Relaxed surfaces of MnCo5Ga4 (R-3m)

Miller indices refer to the conventional cell with roughly a = 4.0 Å, c = 24.8 Å. A slab's termination, or an adsorbate's site, needn't be the most stable one. Unless it was free, the lattice is the bulk crystal's, which may come from another functional.

A (11-20) slab with H added as an adsorbate (50 Co, 40 Ga, 1 H and 10 Mn atoms, net moment 1.3 μB), relaxed in RPBE with the first 60 atoms held:
101
Lattice="7.1136 0 0 -2.3712 16.8074 0 0 0 22.4941" pbc="T T F"
Ga 2.394 3.34 5.698
Ga -0.029 5.066 5.702
Ga 4.772 11.742 5.702
Ga 2.348 13.467 5.698
Ga 4.824 1.645 5.757
Ga 4.662 6.758 5.751
Ga 0.081 10.05 5.751
Ga -0.082 15.163 5.757
Mn 0 0 5.863
Mn 2.371 8.404 5.869
Co 2.442 0.858 5.964
Co 0.022 2.588 6.005
Co 4.74 4.202 5.979
Co 2.345 5.817 6
Co -0.071 7.542 5.968
Co 4.813 9.266 5.968
Co 2.397 10.99 6
Co 0.002 12.606 5.979
Co 4.72 14.219 6.005
Co 2.3 15.949 5.964
Mn 3.557 0 7.935
Co 5.924 0.872 7.943
Ga 1.202 1.612 7.941
Ga 1.17 6.791 7.942
Co 3.561 7.531 7.944
Mn -1.186 8.404 7.932
Co 1.181 9.276 7.944
Ga 3.572 10.016 7.942
Ga 3.54 15.196 7.941
Co -1.181 15.935 7.943
Co 3.563 2.512 7.965
Ga 5.924 3.379 7.956
Co 1.184 4.202 7.967
Ga 3.558 5.025 7.956
Co 5.922 5.893 7.961
Co -1.18 10.915 7.961
Ga 1.185 11.782 7.956
Co 3.558 12.606 7.967
Ga -1.182 13.428 7.956
Co 1.179 14.296 7.965
Mn 0 0 9.997
Co 2.37 0.874 9.997
Ga 4.743 1.596 9.997
Co -0.002 2.531 9.997
Ga 2.373 3.358 9.997
Co 4.741 4.2 9.997
Ga -0.004 5.042 9.997
Co 2.37 5.872 9.997
Ga 4.737 6.807 9.997
Co -0.003 7.523 9.997
Mn 2.371 8.404 9.997
Co 4.746 9.285 9.997
Ga 0.005 10 9.997
Co 2.373 10.936 9.997
Ga 4.747 11.765 9.997
Co 0.002 12.607 9.997
Ga 2.37 13.45 9.997
Co 4.744 14.276 9.997
Ga -0.001 15.212 9.997
Co 2.372 15.934 9.997
Co 5.937 0.871 12.047
Co 3.575 2.506 12.029
Ga 5.93 3.379 12.036
Co 1.189 4.202 12.026
Ga 3.561 5.02 12.038
Co 5.921 5.893 12.034
Ga 3.561 10.011 12.045
Co -1.192 10.915 12.034
Ga 1.166 11.772 12.039
Co 3.544 12.599 12.026
Co 1.17 14.283 12.032
Ga 3.541 15.189 12.03
Ga 1.214 1.612 12.061
Ga 1.168 6.787 12.053
Co 3.557 7.525 12.051
Mn 5.921 8.403 12.063
Co 1.173 9.27 12.051
Ga -1.213 13.441 12.054
Co -1.173 15.938 12.051
Mn 1.203 16.798 12.069
Co 2.478 0.853 14.033
Co 0.035 2.605 13.989
Co 4.748 4.193 14.014
Co 2.347 5.808 13.995
Co -0.079 7.537 14.026
Co 4.79 9.273 14.024
Co 2.377 10.952 13.99
Co -0.053 12.604 14.016
Co 4.653 14.27 14.033
Mn 0.044 0.042 14.143
Mn 2.36 8.386 14.127
Co 2.368 15.899 14.054
Ga 4.855 1.62 14.244
Ga 4.657 6.756 14.244
Ga 0.056 10.042 14.238
Ga 2.293 13.404 14.248
Ga -0.074 15.164 14.237
Ga 2.41 3.333 14.294
Ga -0.027 5.072 14.295
Ga 4.731 11.758 14.293
H 3.795 15.454 14.955

A (11-20) slab with N added as an adsorbate (50 Co, 40 Ga, 10 Mn and 1 N atoms, net moment 3.4 μB), relaxed in RPBE with the first 60 atoms held:
101
Lattice="7.1136 0 0 -2.3712 16.8074 0 0 0 22.4941" pbc="T T F"
Ga 2.394 3.34 5.698
Ga -0.029 5.066 5.702
Ga 4.772 11.742 5.702
Ga 2.348 13.467 5.698
Ga 4.824 1.645 5.757
Ga 4.662 6.758 5.751
Ga 0.081 10.05 5.751
Ga -0.082 15.163 5.757
Mn 0 0 5.863
Mn 2.371 8.404 5.869
Co 2.442 0.858 5.964
Co 0.022 2.588 6.005
Co 4.74 4.202 5.979
Co 2.345 5.817 6
Co -0.071 7.542 5.968
Co 4.813 9.266 5.968
Co 2.397 10.99 6
Co 0.002 12.606 5.979
Co 4.72 14.219 6.005
Co 2.3 15.949 5.964
Mn 3.557 0 7.935
Co 5.924 0.872 7.943
Ga 1.202 1.612 7.941
Ga 1.17 6.791 7.942
Co 3.561 7.531 7.944
Mn -1.186 8.404 7.932
Co 1.181 9.276 7.944
Ga 3.572 10.016 7.942
Ga 3.54 15.196 7.941
Co -1.181 15.935 7.943
Co 3.563 2.512 7.965
Ga 5.924 3.379 7.956
Co 1.184 4.202 7.967
Ga 3.558 5.025 7.956
Co 5.922 5.893 7.961
Co -1.18 10.915 7.961
Ga 1.185 11.782 7.956
Co 3.558 12.606 7.967
Ga -1.182 13.428 7.956
Co 1.179 14.296 7.965
Mn 0 0 9.997
Co 2.37 0.874 9.997
Ga 4.743 1.596 9.997
Co -0.002 2.531 9.997
Ga 2.373 3.358 9.997
Co 4.741 4.2 9.997
Ga -0.004 5.042 9.997
Co 2.37 5.872 9.997
Ga 4.737 6.807 9.997
Co -0.003 7.523 9.997
Mn 2.371 8.404 9.997
Co 4.746 9.285 9.997
Ga 0.005 10 9.997
Co 2.373 10.936 9.997
Ga 4.747 11.765 9.997
Co 0.002 12.607 9.997
Ga 2.37 13.45 9.997
Co 4.744 14.276 9.997
Ga -0.001 15.212 9.997
Co 2.372 15.934 9.997
Ga 1.193 1.605 12.043
Co 3.547 2.516 12.031
Ga 5.904 3.363 12.04
Co 1.183 4.209 12.048
Ga 3.532 5.044 12.047
Co 5.923 5.884 12.039
Ga 1.169 6.784 12.007
Ga 3.59 10.033 12.048
Co -1.167 10.919 12.024
Ga 1.195 11.786 12.041
Co 3.563 12.609 12.028
Ga -1.179 13.428 12.036
Co 1.177 14.296 12.03
Co 5.915 0.864 12.052
Co 3.559 7.547 12.073
Mn -1.165 8.403 12.072
Co 1.21 9.271 12.072
Ga 3.536 15.191 12.053
Co -1.188 15.928 12.051
Mn 1.175 16.806 12.063
Co 2.408 0.853 14.031
Co -0.015 2.501 13.98
Co 4.636 4.181 14.014
Co 4.8 9.251 14.042
Co 2.407 10.96 14.003
Co 0.003 12.607 14.018
Co 4.716 14.199 13.987
Co 2.283 15.923 14.029
Co 2.22 5.885 14.09
Co 0.052 7.442 14.117
Mn 2.436 8.479 14.131
Mn 4.718 16.768 14.135
Ga 4.785 1.613 14.235
Ga -0.144 4.913 14.234
Ga 4.714 6.734 14.188
Ga 0.065 10.066 14.204
Ga -0.096 15.158 14.243
Ga 2.317 3.333 14.308
Ga 4.775 11.736 14.294
Ga 2.347 13.451 14.303
N 1.583 7.253 15.062

A (11-20) slab (50 Co, 40 Ga and 10 Mn atoms, net moment 1.8 μB), relaxed in RPBE with the first 60 atoms held:
100
Lattice="7.1136 0 0 -2.3712 16.8074 0 0 0 22.4941" pbc="T T F"
Ga 2.394 3.34 5.698
Ga -0.029 5.066 5.702
Ga 4.772 11.742 5.702
Ga 2.348 13.467 5.698
Ga 4.824 1.645 5.757
Ga 4.662 6.758 5.751
Ga 0.081 10.05 5.751
Ga -0.082 15.163 5.757
Mn 0 0 5.863
Mn 2.371 8.404 5.869
Co 2.442 0.858 5.964
Co 0.022 2.588 6.005
Co 4.74 4.202 5.979
Co 2.345 5.817 6
Co -0.071 7.542 5.968
Co 4.813 9.266 5.968
Co 2.397 10.99 6
Co 0.002 12.606 5.979
Co 4.72 14.219 6.005
Co 2.3 15.949 5.964
Mn 3.557 0 7.935
Co 5.924 0.872 7.943
Ga 1.202 1.612 7.941
Ga 1.17 6.791 7.942
Co 3.561 7.531 7.944
Mn -1.186 8.404 7.932
Co 1.181 9.276 7.944
Ga 3.572 10.016 7.942
Ga 3.54 15.196 7.941
Co -1.181 15.935 7.943
Co 3.563 2.512 7.965
Ga 5.924 3.379 7.956
Co 1.184 4.202 7.967
Ga 3.558 5.025 7.956
Co 5.922 5.893 7.961
Co -1.18 10.915 7.961
Ga 1.185 11.782 7.956
Co 3.558 12.606 7.967
Ga -1.182 13.428 7.956
Co 1.179 14.296 7.965
Mn 0 0 9.997
Co 2.37 0.874 9.997
Ga 4.743 1.596 9.997
Co -0.002 2.531 9.997
Ga 2.373 3.358 9.997
Co 4.741 4.2 9.997
Ga -0.004 5.042 9.997
Co 2.37 5.872 9.997
Ga 4.737 6.807 9.997
Co -0.003 7.523 9.997
Mn 2.371 8.404 9.997
Co 4.746 9.285 9.997
Ga 0.005 10 9.997
Co 2.373 10.936 9.997
Ga 4.747 11.765 9.997
Co 0.002 12.607 9.997
Ga 2.37 13.45 9.997
Co 4.744 14.276 9.997
Ga -0.001 15.212 9.997
Co 2.372 15.934 9.997
Co 3.564 2.513 12.03
Ga 5.925 3.38 12.037
Co 1.184 4.203 12.028
Ga 3.558 5.026 12.038
Co 5.923 5.893 12.034
Co -1.18 10.915 12.034
Ga 1.185 11.783 12.038
Co 3.558 12.607 12.027
Ga -1.182 13.428 12.038
Co 1.179 14.295 12.03
Mn 3.557 0 12.059
Co 5.925 0.873 12.05
Ga 1.203 1.612 12.054
Ga 1.172 6.792 12.053
Co 3.561 7.531 12.051
Mn -1.186 8.404 12.061
Co 1.181 9.277 12.051
Ga 3.571 10.016 12.052
Ga 3.54 15.196 12.054
Co -1.182 15.935 12.051
Co 2.444 0.858 14.031
Co 0.019 2.589 13.989
Co 4.739 4.202 14.018
Co 2.346 5.817 13.997
Co -0.072 7.542 14.026
Co 4.813 9.267 14.025
Co 2.397 10.988 13.995
Co 0.003 12.605 14.018
Co 4.721 14.218 13.989
Co 2.299 15.948 14.031
Mn 0 0 14.13
Mn 2.37 8.404 14.126
Ga 4.825 1.643 14.236
Ga 4.662 6.758 14.244
Ga 0.08 10.049 14.244
Ga -0.082 15.163 14.236
Ga 2.391 3.34 14.295
Ga -0.03 5.065 14.291
Ga 4.771 11.741 14.291
Ga 2.35 13.466 14.295
